Relaxed point defects in ZnInGaO4 (R3m)

Each is one defect in a periodic cell, named by the atoms that it adds and removes. Nearby atoms may have rearranged, and its site needn't be the most stable one. Unless it was free, the lattice is the bulk crystal's, which may come from another functional.

Co in place of one Ga atom (CoGa8In9O36Zn9, charge +4, atomic moments summing to 2 μB), loosely relaxed in r2SCAN:
63
Lattice="-4.9657 -8.6009 0 4.9657 -8.6009 0 -1.6552 -4.7783 8.5881" pbc="T T T"
Zn -0.003 -17.195 0.007
Zn -1.648 -14.324 0.012
Zn -3.309 -11.466 0.012
Zn -1.654 -8.591 0.007
Zn 1.654 -8.606 0.011
Zn -0.013 -5.721 0.021
O 0.038 -15.276 0.549
O -1.622 -12.41 0.549
O -3.309 -9.552 0.527
O 3.314 -9.593 0.548
O 1.655 -6.691 0.52
O 1.661 -12.427 0.639
O 0.003 -9.584 0.552
O -1.68 -6.677 0.566
O -0.021 -3.806 0.565
O -0.001 -17.209 2.444
O -1.664 -14.352 2.431
O -3.312 -11.48 2.437
O 1.659 -8.596 2.44
O 0.011 -5.745 2.441
Ga -0.011 -15.297 2.529
O 1.66 -14.26 2.487
Ga -1.663 -12.449 2.531
O 0.065 -11.51 2.47
O 3.245 -11.514 2.485
Ga -3.307 -9.56 2.531
Ga 3.302 -9.551 2.531
Ga 0.012 -9.542 2.538
O -1.65 -8.6 2.452
Ga 1.651 -6.697 2.546
Co 1.654 -12.427 2.556
Ga -1.634 -6.691 2.552
Ga 0.005 -3.849 2.554
O 0.015 -15.272 4.449
O 1.65 -12.421 4.386
O -1.666 -18.189 4.453
O -3.314 -15.293 4.481
O -4.983 -12.417 4.473
O -1.637 -12.417 4.458
O -3.301 -9.57 4.46
O 0.002 -9.586 4.466
O -1.672 -6.679 4.474
In 0 -17.206 5.509
In 1.65 -14.359 5.585
In -1.658 -14.337 5.563
In -3.311 -11.466 5.562
In -0.025 -11.457 5.602
In 3.328 -11.457 5.586
In -1.659 -8.606 5.556
In 1.653 -8.605 5.563
In -0.004 -5.735 5.579
O -1.637 -16.259 6.598
O -3.311 -13.368 6.628
O 0.012 -13.373 6.62
O -4.963 -10.486 6.618
O 1.655 -10.535 6.625
O -3.333 -7.666 6.615
O -0.012 -7.654 6.633
O -1.69 -4.761 6.619
O -1.672 -10.504 6.65
Zn -1.65 -16.243 8.544
Zn -3.309 -7.652 8.55
Zn -4.957 -10.506 8.551

Co in place of one Ga atom (CoGa8In9O36Zn9, charge -2, atomic moments summing to 2.2 μB), loosely relaxed in r2SCAN:
63
Lattice="-4.9657 -8.6009 0 4.9657 -8.6009 0 -1.6552 -4.7783 8.5881" pbc="T T T"
Zn -3.307 -11.471 0.001
Zn -0.004 -11.468 0.023
Zn -1.656 -8.61 0.001
Zn -3.316 -5.75 0.006
Zn -1.648 -2.862 0.008
O 1.659 -12.431 0.415
O -0.017 -15.304 0.541
O -1.667 -12.442 0.545
O 0.007 -9.541 0.543
O 3.31 -9.541 0.542
O -1.64 -6.698 0.536
O 0.012 -3.841 0.535
O -3.314 -9.559 0.554
O 1.656 -6.694 0.552
Co 1.662 -12.428 2.433
O 0.004 -17.206 2.507
Ga 0.002 -15.302 2.528
O 1.652 -14.433 2.509
O -1.654 -14.338 2.507
Ga -1.655 -12.421 2.526
O -3.309 -11.466 2.498
O -0.077 -11.423 2.506
O 3.393 -11.418 2.507
Ga -3.314 -9.557 2.533
Ga -0.003 -9.559 2.525
Ga 3.32 -9.555 2.53
O -1.659 -8.606 2.497
O 1.658 -8.602 2.508
Ga -1.662 -6.696 2.521
Ga 1.655 -6.691 2.524
O -0.001 -5.736 2.501
Ga 0.001 -3.818 2.519
O -1.654 -18.134 4.493
O -3.313 -15.29 4.478
O -0.02 -15.306 4.492
O -4.949 -12.438 4.477
O -1.675 -12.438 4.483
O 1.657 -12.425 4.501
O -3.314 -9.556 4.486
O 0.001 -9.533 4.483
O -1.635 -6.701 4.479
In 1.654 -14.318 5.514
In 0.014 -11.476 5.508
In 3.294 -11.476 5.515
In -0.005 -17.199 5.595
In -1.657 -14.336 5.565
In -3.314 -11.473 5.561
In -1.654 -8.597 5.563
In 1.654 -8.599 5.565
In -0.002 -5.734 5.555
O -1.676 -16.234 6.63
O -3.316 -13.384 6.623
O -0.011 -13.379 6.61
O -4.98 -10.536 6.608
O -1.644 -10.52 6.6
O 1.648 -10.502 6.612
O -3.299 -7.622 6.609
O 0.001 -7.639 6.624
O -1.646 -4.785 6.609
Zn 0.006 -13.378 8.566
Zn -1.649 -10.522 8.567
Zn 1.653 -10.522 8.568
Zn -1.655 -4.783 8.565

Co in place of one Ga atom (CoGa8In9O36Zn9, charge -1, atomic moments summing to 2.9 μB), loosely relaxed in r2SCAN:
63
Lattice="-4.9657 -8.6009 0 4.9657 -8.6009 0 -1.6552 -4.7783 8.5881" pbc="T T T"
Zn 1.653 -14.32 0.029
Zn 0.014 -11.478 0.036
Zn 3.294 -11.476 0.029
O -0.018 -15.303 0.536
O -1.676 -12.436 0.537
O 1.655 -12.425 0.471
O -0.002 -9.536 0.537
O 3.31 -9.538 0.536
O -1.637 -6.703 0.531
O 0.017 -3.837 0.531
O -3.308 -9.563 0.55
O 1.654 -6.692 0.55
O 0.004 -17.205 2.498
Ga 0.009 -15.296 2.519
O 1.657 -14.421 2.47
O -1.652 -14.339 2.507
Ga -1.653 -12.42 2.514
O -3.31 -11.467 2.507
O -0.068 -11.431 2.468
O 3.384 -11.426 2.469
Ga -3.313 -9.558 2.524
Ga -0.004 -9.564 2.513
Ga 3.319 -9.562 2.519
O -1.657 -8.606 2.506
O 1.658 -8.604 2.507
Ga -1.661 -6.695 2.511
Ga 1.657 -6.692 2.517
O 0.002 -5.737 2.503
Ga -0.001 -3.818 2.51
Co 1.662 -12.428 2.588
O -1.649 -18.147 4.487
O -3.311 -15.293 4.469
O -0.007 -15.303 4.487
O -4.96 -12.43 4.474
O -1.664 -12.432 4.478
O -3.318 -9.554 4.48
O 0.001 -9.548 4.477
O -1.648 -6.695 4.474
O 1.66 -12.427 4.551
In -1.657 -14.339 5.549
In 1.655 -14.334 5.548
In -3.316 -11.469 5.543
In 0.003 -11.47 5.535
In 3.309 -11.47 5.548
In -1.658 -8.599 5.544
In 1.656 -8.601 5.549
In -0.002 -5.734 5.535
In -0.004 -17.201 5.589
O -1.676 -16.236 6.621
O -3.318 -13.382 6.6
O -0.017 -13.38 6.612
O -4.968 -10.529 6.614
O -1.654 -10.515 6.595
O 1.647 -10.499 6.612
O -3.299 -7.636 6.613
O -0.002 -7.64 6.6
O -1.64 -4.789 6.613
Zn -3.313 -13.385 8.57
Zn 0 -13.383 8.576
Zn -1.654 -10.517 8.567
Zn 1.656 -10.515 8.576
Zn 0 -7.648 8.57
Zn -1.653 -4.782 8.578

Co in place of one Ga atom (CoGa8In9O36Zn9, charge +1, atomic moments summing to 2.9 μB), loosely relaxed in r2SCAN:
63
Lattice="-4.9657 -8.6009 0 4.9657 -8.6009 0 -1.6552 -4.7783 8.5881" pbc="T T T"
Zn -3.309 -5.742 0.005
Zn -0.002 -5.737 0.003
Zn -1.649 -2.868 -0.001
O -3.312 -9.56 0.543
O 1.655 -6.694 0.547
O 0.006 -15.295 0.555
O -1.635 -12.423 0.558
O 1.651 -12.422 0.643
O 0.007 -9.579 0.558
O 3.315 -9.566 0.555
O -1.663 -6.69 0.563
O -0.008 -3.821 0.564
O 0.003 -17.204 2.505
Ga -0.004 -15.291 2.517
O -1.657 -14.343 2.5
O 1.659 -14.285 2.492
Ga -1.676 -12.446 2.523
Co 1.623 -12.403 2.539
O -3.313 -11.473 2.493
O 0.036 -11.493 2.5
O 3.269 -11.499 2.496
Ga -3.309 -9.559 2.516
Ga 3.308 -9.553 2.516
Ga 0.007 -9.532 2.521
O -1.653 -8.599 2.494
O 1.66 -8.599 2.5
Ga -1.646 -6.685 2.527
Ga 1.657 -6.693 2.52
O 0.006 -5.739 2.51
Ga 0 -3.837 2.528
O 1.656 -12.423 4.403
O -1.655 -18.174 4.461
O -3.307 -15.295 4.476
O 0.011 -15.284 4.462
O -4.971 -12.411 4.473
O -1.637 -12.411 4.462
O -3.304 -9.564 4.471
O -0.003 -9.581 4.46
O -1.668 -6.693 4.472
In 0.004 -17.206 5.521
In -1.655 -14.332 5.539
In 1.653 -8.607 5.538
In 0.001 -5.735 5.547
In 1.652 -14.356 5.551
In -3.309 -11.464 5.557
In -0.02 -11.457 5.574
In 3.326 -11.455 5.555
In -1.659 -8.607 5.554
O -1.644 -16.254 6.6
O -3.307 -13.376 6.606
O 0.014 -13.373 6.594
O -4.965 -10.491 6.629
O -1.665 -10.507 6.623
O 1.655 -10.53 6.596
O -3.328 -7.658 6.626
O -0.002 -7.653 6.605
O -1.679 -4.765 6.585
Zn -1.664 -16.244 8.552
Zn -3.312 -13.383 8.58
Zn 0.007 -13.381 8.575
Zn 1.657 -10.522 8.576
Zn -0.001 -7.649 8.579
Zn -1.652 -4.783 8.568

Mg in place of one Ga atom (Ga8In9MgO36Zn9, charge -1), relaxed in r2SCAN:
63
Lattice="-4.9657 -8.6009 0 4.9657 -8.6009 0 -1.6552 -4.7783 8.5881" pbc="T T T"
Zn 1.654 -14.326 0.013
Zn 0.01 -11.478 0.026
Zn 3.298 -11.475 0.015
O -0.011 -15.301 0.54
O -1.671 -12.433 0.542
O 1.657 -12.428 0.465
O -0.002 -9.542 0.543
O 3.311 -9.545 0.54
O -1.643 -6.701 0.534
O 0.013 -3.833 0.534
O -3.309 -9.561 0.552
O 1.656 -6.694 0.551
O 0.004 -17.206 2.497
Ga 0.014 -15.297 2.523
O 1.657 -14.404 2.498
O -1.65 -14.336 2.504
Ga -1.65 -12.413 2.521
Mg 1.658 -12.427 2.515
O -3.309 -11.466 2.507
O -0.053 -11.439 2.492
O 3.369 -11.436 2.495
Ga -3.312 -9.557 2.528
Ga -0.007 -9.569 2.521
Ga 3.322 -9.568 2.524
O -1.658 -8.606 2.507
O 1.658 -8.608 2.507
Ga -1.667 -6.695 2.516
Ga 1.657 -6.692 2.518
O -0.001 -5.735 2.496
Ga -0.003 -3.813 2.516
O -1.65 -18.141 4.488
O -3.313 -15.29 4.469
O -0.014 -15.307 4.488
O -4.954 -12.435 4.476
O -1.668 -12.434 4.482
O 1.657 -12.425 4.534
O -3.317 -9.554 4.484
O 0 -9.543 4.483
O -1.64 -6.698 4.477
In -1.658 -14.339 5.55
In 1.655 -14.327 5.525
In -3.316 -11.47 5.547
In 0.009 -11.475 5.524
In 3.302 -11.473 5.526
In -1.658 -8.598 5.548
In 1.656 -8.598 5.549
In -0.002 -5.734 5.54
In -0.006 -17.2 5.591
O -1.677 -16.234 6.622
O -3.317 -13.383 6.608
O -0.017 -13.383 6.613
O -4.973 -10.53 6.609
O -1.652 -10.516 6.6
O 1.649 -10.497 6.614
O -3.3 -7.631 6.609
O 0 -7.64 6.608
O -1.643 -4.787 6.612
Zn -3.311 -13.385 8.575
Zn 0.001 -13.386 8.575
Zn -1.653 -10.518 8.572
Zn 1.658 -10.516 8.577
Zn 0.001 -7.648 8.575
Zn -1.654 -4.782 8.574

Mg in place of one Ga atom (Ga8In9MgO36Zn9, charge +1), loosely relaxed in r2SCAN:
63
Lattice="-4.9657 -8.6009 0 4.9657 -8.6009 0 -1.6552 -4.7783 8.5881" pbc="T T T"
Zn -0.233 -11.342 0.014
Zn 1.664 -8.606 0.014
Zn 3.261 -5.748 0.006
Zn -3.302 -5.977 0.051
O -0.065 -15.315 0.528
O -1.725 -12.456 0.531
O -0.019 -9.502 0.537
O -1.59 -6.722 0.546
O -3.273 -9.566 0.558
O 3.361 -9.506 0.555
O 1.622 -6.698 0.556
O 0.092 -3.824 0.559
O 2.424 -11.98 1.146
O 1.617 -14.413 2.335
O -0.08 -11.475 2.323
O 3.217 -11.535 2.388
O 0.004 -17.217 2.509
Ga -0.025 -15.316 2.526
O -1.671 -14.346 2.493
Ga -1.686 -12.433 2.526
Ga -3.306 -9.566 2.524
Ga -0.02 -9.588 2.515
Ga 3.298 -9.519 2.502
O 1.641 -8.618 2.486
Ga -1.675 -6.7 2.516
Ga 1.643 -6.705 2.514
O -0.006 -5.745 2.548
Ga 0.039 -3.859 2.502
O -3.317 -11.469 2.551
O -1.659 -8.609 2.564
Mg 1.48 -12.526 2.766
O -1.655 -18.232 4.442
O -5.047 -12.361 4.442
O -3.295 -15.322 4.471
O -0.013 -15.3 4.478
O -1.643 -12.43 4.476
O -3.347 -9.568 4.475
O 0.016 -9.62 4.454
O -1.706 -6.66 4.451
O 1.629 -12.428 4.645
In -1.652 -8.615 5.438
In -0.021 -17.223 5.53
In -1.667 -14.341 5.544
In -3.329 -11.462 5.516
In 1.644 -8.626 5.527
In -0.021 -5.733 5.471
In 1.634 -14.33 5.588
In -0.024 -11.482 5.63
In 3.279 -11.477 5.657
O -3.307 -7.665 6.55
O -0.028 -7.643 6.545
O -3.354 -13.374 6.558
O -1.687 -10.489 6.59
O 1.632 -10.475 6.642
O -1.625 -4.817 6.633
O -1.649 -16.281 6.664
O -0.046 -13.42 6.65
O -4.977 -10.486 6.702
Zn -2.98 -7.477 8.384
Zn -3.311 -13.373 8.517
Zn -1.645 -10.498 8.543
Zn 0.022 -7.624 8.497
Zn -6.568 -13.382 8.583

Mg in place of one Ga atom (Ga8In9MgO36Zn9, atomic moments summing to 0.9 μB), loosely relaxed in r2SCAN:
63
Lattice="-4.9657 -8.6009 0 4.9657 -8.6009 0 -1.6552 -4.7783 8.5881" pbc="T T T"
Zn 1.652 -14.334 0.024
Zn -0.004 -11.462 0.033
Zn 3.309 -11.459 0.024
O 1.661 -12.424 0.445
O -0.006 -15.299 0.532
O -1.666 -12.434 0.529
O -3.297 -9.565 0.542
O 0.007 -9.539 0.527
O 3.317 -9.542 0.531
O -1.638 -6.696 0.524
O 1.66 -6.691 0.545
O 0.014 -3.834 0.524
O -0.045 -11.44 2.44
O 0.009 -17.205 2.478
Ga 0.013 -15.298 2.54
O 1.656 -14.4 2.459
O -1.644 -14.335 2.487
Ga -1.647 -12.413 2.528
Mg 1.66 -12.425 2.536
O -3.305 -11.466 2.489
O 3.366 -11.433 2.451
Ga -3.306 -9.557 2.532
Ga -0.003 -9.567 2.527
Ga 3.324 -9.559 2.538
O -1.651 -8.606 2.488
O 1.662 -8.607 2.488
Ga -1.662 -6.696 2.52
Ga 1.661 -6.691 2.525
O 0.003 -5.735 2.487
Ga 0.002 -3.813 2.52
O -1.643 -18.147 4.49
O -3.301 -15.295 4.471
O -0.003 -15.307 4.493
O -4.958 -12.427 4.47
O -1.657 -12.429 4.477
O 1.666 -12.426 4.538
O -3.313 -9.553 4.482
O 0.006 -9.552 4.476
O -1.647 -6.697 4.472
In 1.663 -14.324 5.544
In -3.313 -11.469 5.546
In 0.018 -11.476 5.536
In 3.307 -11.477 5.549
In -1.652 -8.598 5.547
In 0.001 -5.735 5.534
In 0.003 -17.206 5.595
In -1.651 -14.337 5.552
In 1.659 -8.602 5.551
O -1.665 -16.239 6.638
O -3.311 -13.382 6.603
O -0.012 -13.384 6.619
O -4.968 -10.528 6.625
O -1.648 -10.515 6.597
O 1.656 -10.496 6.622
O -3.299 -7.633 6.625
O 0.004 -7.641 6.605
O -1.631 -4.791 6.622
Zn -6.609 -13.382 8.579
Zn -3.309 -13.379 8.565
Zn 0.005 -13.374 8.574
Zn -1.648 -10.517 8.564
Zn 1.655 -10.515 8.579
Zn 0.001 -7.647 8.566
